Relaxed structures: P63/mmc TaS2(0001) on P63/mmc Ti(0001)

7 cells of TaS2(0001) on 9 of Ti(0001), with [41-50] along [11-20]; the film is strained by +0.0% and +0.0% in the plane and +0.0% along its normal. The learned potential PET-MAD placed the film on the substrate, for up to three pairs of terminations. DFT then relaxed up to 6 Å on each side of the interface, with the rest of the substrate held and the rest of the film rigid, and the same atoms of each slab alone.

The interface (28 S, 14 Ta and 45 Ti atoms), relaxed in r2SCAN+rVV10:
87
Lattice="8.79 0 0 -4.395 7.6124 0 0 0 33.6" pbc="T T F"
Ti 1.456 0.847 6.649
Ti 4.386 0.847 6.649
Ti 7.316 0.847 6.649
Ti -0.009 3.385 6.649
Ti 2.921 3.385 6.649
Ti 5.851 3.385 6.649
Ti -1.474 5.922 6.649
Ti 1.456 5.922 6.649
Ti 4.386 5.922 6.649
Ti 0 1.69 8.82
Ti 2.93 1.69 8.82
Ti 5.86 1.69 8.82
Ti -1.465 4.228 8.82
Ti 1.465 4.228 8.82
Ti 4.395 4.228 8.82
Ti -2.93 6.765 8.82
Ti 0 6.765 8.82
Ti 2.93 6.765 8.82
Ti 1.465 0.846 11.179
Ti 4.395 0.846 11.179
Ti 7.325 0.846 11.179
Ti 0 3.383 11.179
Ti 2.93 3.383 11.179
Ti 5.86 3.383 11.179
Ti -1.465 5.921 11.179
Ti 1.465 5.921 11.179
Ti 4.395 5.921 11.179
Ti 4.389 4.233 13.279
Ti 5.693 1.616 13.537
Ti 0.003 1.676 13.473
Ti 2.824 1.691 13.528
Ti -1.429 4.155 13.515
Ti 1.462 4.417 13.527
Ti -2.765 6.692 13.532
Ti 2.952 6.866 13.511
Ti -0.002 6.759 13.611
Ti 2.989 3.478 15.545
Ti 5.739 3.454 15.537
Ti 4.409 5.838 15.498
Ti 0.281 3.325 15.75
Ti 1.271 0.627 15.767
Ti 7.212 1.149 15.775
Ti -1.296 5.623 15.947
Ti 4.063 0.852 15.95
Ti 1.641 6.221 15.951
S 5.723 0.52 17.683
S 0.008 1.689 17.66
S 0.539 4.935 17.676
S -1.839 7.217 17.683
S 3.228 2.704 17.765
S 6.319 3.934 17.776
S 3.701 6.005 17.756
Ta 6.929 2.036 19.313
Ta 1.265 3.136 19.298
Ta 4.411 4.219 19.339
Ta -1.246 5.363 19.35
Ta 1.861 6.363 19.345
Ta -3.75 7.495 19.302
Ta 3.834 0.939 19.351
S 0.024 1.688 20.836
S 5.706 0.594 20.884
S 3.144 2.763 20.86
S 6.312 3.857 20.864
S 0.629 4.915 20.878
S 3.782 6.051 20.857
S -1.888 7.156 20.88
S 7.549 0.234 23.847
S 1.899 1.321 23.847
S 5.038 2.409 23.847
S -0.613 3.496 23.847
S 2.526 4.584 23.847
S -3.124 5.671 23.847
S 0.015 6.759 23.847
Ta 3.782 0.957 25.391
Ta 6.921 2.045 25.391
Ta 1.271 3.132 25.391
Ta 4.41 4.219 25.391
Ta -1.241 5.307 25.391
Ta 1.899 6.394 25.391
Ta -3.752 7.482 25.391
S 7.551 0.23 26.951
S 1.9 1.317 26.951
S 5.039 2.405 26.951
S -0.611 3.492 26.951
S 2.528 4.58 26.951
S -3.123 5.667 26.951
S 0.017 6.755 26.951

The strained slab of P63/mmc TaS2(0001) alone (28 S and 14 Ta atoms), relaxed in r2SCAN+rVV10:
42
Lattice="8.79 0 0 -4.395 7.6124 0 0 0 22.4" pbc="T T F"
S 5.665 0.614 6.61
S 0.013 1.701 6.61
S 3.153 2.789 6.609
S 6.292 3.877 6.609
S 0.642 4.963 6.609
S 3.781 6.051 6.61
S -1.87 7.138 6.609
Ta 3.768 0.99 8.168
Ta 6.907 2.079 8.168
Ta 1.258 3.165 8.168
Ta 4.396 4.252 8.168
Ta -1.253 5.34 8.168
Ta 1.884 6.426 8.168
Ta -3.764 7.516 8.168
S 5.662 0.616 9.717
S 0.01 1.703 9.717
S 3.15 2.791 9.717
S 6.289 3.879 9.718
S 0.638 4.965 9.718
S 3.778 6.054 9.717
S -1.873 7.14 9.718
S 7.549 0.257 12.684
S 1.898 1.344 12.684
S 5.037 2.432 12.684
S -0.613 3.519 12.684
S 2.526 4.606 12.684
S -3.125 5.694 12.684
S 0.015 6.782 12.684
Ta 3.782 0.98 14.228
Ta 6.921 2.067 14.228
Ta 1.27 3.155 14.228
Ta 4.41 4.242 14.228
Ta -1.241 5.33 14.228
Ta 1.898 6.417 14.228
Ta -3.753 7.505 14.228
S 7.55 0.253 15.788
S 1.9 1.34 15.788
S 5.039 2.428 15.788
S -0.612 3.515 15.788
S 2.527 4.603 15.788
S -3.123 5.69 15.788
S 0.016 6.777 15.788
